Relaxed crystal structures

RbC4O3N2H4Br (P21/c), relaxed in r2SCAN:
{"group": "P2_1/c", "cell": {"a": 8.901, "b": 8.85, "c": 13.406, "beta": 129.59}, "sites": [["Rb", "4e", 0.1591, 0.1088, 0.3761], ["C", "4e", 0.2239, 0.6388, 0.66], ["C", "4e", 0.3376, 0.5084, 0.5589], ["C", "4e", 0.3351, 0.7244, 0.1743], ["C", "4e", 0.3988, 0.7208, 0.0946], ["O", "4e", 0.1292, 0.634, 0.6968], ["O", "4e", 0.3615, 0.1113, 0.0241], ["O", "4e", 0.4564, 0.6067, 0.0775], ["N", "4e", 0.245, 0.5127, 0.61], ["N", "4e", 0.3999, 0.6428, 0.5463], ["H", "4e", 0.192, 0.0896, 0.1136], ["H", "4e", 0.2575, 0.6207, 0.1601], ["H", "4e", 0.4704, 0.7258, 0.2756], ["H", "4e", 0.4727, 0.636, 0.5103], ["Br", "4e", 0.1179, 0.1764, 0.6375]]}

CsC4O3N2H4Br (P21/c), relaxed in r2SCAN:
{"group": "P2_1/c", "cell": {"a": 9.054, "b": 9.172, "c": 13.786, "beta": 130.2}, "sites": [["Cs", "4e", 0.1485, 0.108, 0.3723], ["C", "4e", 0.2312, 0.6338, 0.6587], ["C", "4e", 0.3374, 0.7324, 0.1712], ["C", "4e", 0.3468, 0.5087, 0.5627], ["C", "4e", 0.3998, 0.7286, 0.0938], ["O", "4e", 0.1376, 0.6284, 0.6938], ["O", "4e", 0.3731, 0.1064, 0.0303], ["O", "4e", 0.4524, 0.6177, 0.0753], ["N", "4e", 0.2556, 0.512, 0.6122], ["N", "4e", 0.4042, 0.6394, 0.5486], ["H", "4e", 0.2036, 0.0869, 0.1154], ["H", "4e", 0.2563, 0.6339, 0.1542], ["H", "4e", 0.4717, 0.7299, 0.2709], ["H", "4e", 0.4736, 0.6335, 0.5123], ["Br", "4e", 0.1243, 0.184, 0.6332]]}

RbC4O3N2H4Cl (P21/c), relaxed in r2SCAN:
{"group": "P2_1/c", "cell": {"a": 8.829, "b": 8.591, "c": 13.429, "beta": 130.3}, "sites": [["Rb", "4e", 0.1459, 0.1026, 0.3666], ["C", "4e", 0.2198, 0.6379, 0.6577], ["C", "4e", 0.3353, 0.5056, 0.5577], ["C", "4e", 0.334, 0.7211, 0.175], ["C", "4e", 0.4016, 0.7162, 0.0979], ["O", "4e", 0.1227, 0.6327, 0.693], ["O", "4e", 0.3581, 0.1168, 0.0212], ["O", "4e", 0.4619, 0.5984, 0.0831], ["N", "4e", 0.241, 0.5085, 0.6076], ["N", "4e", 0.4025, 0.6439, 0.5489], ["H", "4e", 0.1865, 0.0974, 0.1106], ["H", "4e", 0.255, 0.6142, 0.16], ["H", "4e", 0.4704, 0.724, 0.278], ["H", "4e", 0.4768, 0.6379, 0.5137], ["Cl", "4e", 0.1085, 0.185, 0.6347]]}

RbC4O3N2H4I (P21/c), relaxed in r2SCAN:
{"group": "P2_1/c", "cell": {"a": 9.058, "b": 9.197, "c": 13.758, "beta": 128.23}, "sites": [["Rb", "4e", 0.1828, 0.1175, 0.3935], ["C", "4e", 0.2268, 0.6435, 0.6563], ["C", "4e", 0.3444, 0.5112, 0.5623], ["C", "4e", 0.333, 0.7256, 0.1651], ["C", "4e", 0.3945, 0.7265, 0.0861], ["O", "4e", 0.1318, 0.6417, 0.6911], ["O", "4e", 0.372, 0.1058, 0.033], ["O", "4e", 0.4468, 0.6178, 0.0645], ["N", "4e", 0.2532, 0.5191, 0.6127], ["N", "4e", 0.3997, 0.6399, 0.5438], ["H", "4e", 0.2014, 0.0776, 0.1182], ["H", "4e", 0.2565, 0.6259, 0.1503], ["H", "4e", 0.4635, 0.7232, 0.2612], ["H", "4e", 0.4682, 0.6315, 0.5063], ["I", "4e", 0.1251, 0.1708, 0.6457]]}

KC4O3N2H4Br (P21/c), relaxed in r2SCAN:
{"group": "P2_1/c", "cell": {"a": 8.827, "b": 8.558, "c": 13.381, "beta": 129.79}, "sites": [["K", "4e", 0.1675, 0.1077, 0.3742], ["C", "4e", 0.2193, 0.6401, 0.6579], ["C", "4e", 0.3322, 0.5046, 0.5559], ["C", "4e", 0.3347, 0.7201, 0.1742], ["C", "4e", 0.398, 0.7162, 0.0941], ["O", "4e", 0.1229, 0.6359, 0.6941], ["O", "4e", 0.3552, 0.1194, 0.0205], ["O", "4e", 0.4579, 0.5984, 0.0779], ["N", "4e", 0.2387, 0.5096, 0.6068], ["N", "4e", 0.3976, 0.643, 0.5448], ["H", "4e", 0.1841, 0.0955, 0.1104], ["H", "4e", 0.2594, 0.6118, 0.1624], ["H", "4e", 0.4718, 0.7251, 0.2759], ["H", "4e", 0.4713, 0.6367, 0.5089], ["Br", "4e", 0.1081, 0.1713, 0.6438]]}

KC4O3N2H4I (P21/c), relaxed in r2SCAN:
{"group": "P2_1/c", "cell": {"a": 8.923, "b": 8.996, "c": 13.824, "beta": 128.25}, "sites": [["K", "4e", 0.1923, 0.1259, 0.4064], ["C", "4e", 0.214, 0.6531, 0.6463], ["C", "4e", 0.342, 0.5107, 0.5616], ["C", "4e", 0.331, 0.7172, 0.16], ["C", "4e", 0.3955, 0.7216, 0.0826], ["O", "4e", 0.1069, 0.6567, 0.6726], ["O", "4e", 0.3712, 0.1106, 0.0351], ["O", "4e", 0.4509, 0.6122, 0.0608], ["N", "4e", 0.2456, 0.5225, 0.6088], ["N", "4e", 0.4008, 0.6403, 0.5427], ["H", "4e", 0.19, 0.0746, 0.1141], ["H", "4e", 0.2595, 0.6126, 0.1475], ["H", "4e", 0.4628, 0.7204, 0.256], ["H", "4e", 0.4704, 0.63, 0.5055], ["I", "4e", 0.1164, 0.1716, 0.6539]]}
